Relaxed structures from a DFT study of gaseous GeOCl2; name: dichlorooxogermanium

They can include metastable forms and fragments. An ion may have rearranged or come apart. Learned potentials proposed many of the starting structures.

The neutral form of GeOCl2 (2 Cl, 1 Ge and 1 O atoms, singlet), relaxed in ωB97X-D3(BJ):
4
pbc="F F F"
Ge 0.049 0.123 -0.18
O 0.408 1.019 -1.481
Cl 1.334 -0.343 1.417
Cl -1.791 -0.799 0.244

The cation of GeOCl2 (2 Cl, 1 Ge and 1 O atoms, charge +1, doublet), relaxed in ωB97X-D3(BJ):
4
pbc="F F F"
Ge 0.006 0.019 -0.022
O 0.318 1.205 -1.256
Cl 1.503 -0.366 1.296
Cl -1.826 -0.859 -0.017

The anion of GeOCl2 (2 Cl, 1 Ge and 1 O atoms, charge -1, doublet), relaxed in ωB97X-D3(BJ):
4
pbc="F F F"
Ge -0.015 0.555 -0.153
O 0.583 0.271 -1.689
Cl 1.332 -0.209 1.51
Cl -1.9 -0.618 0.332
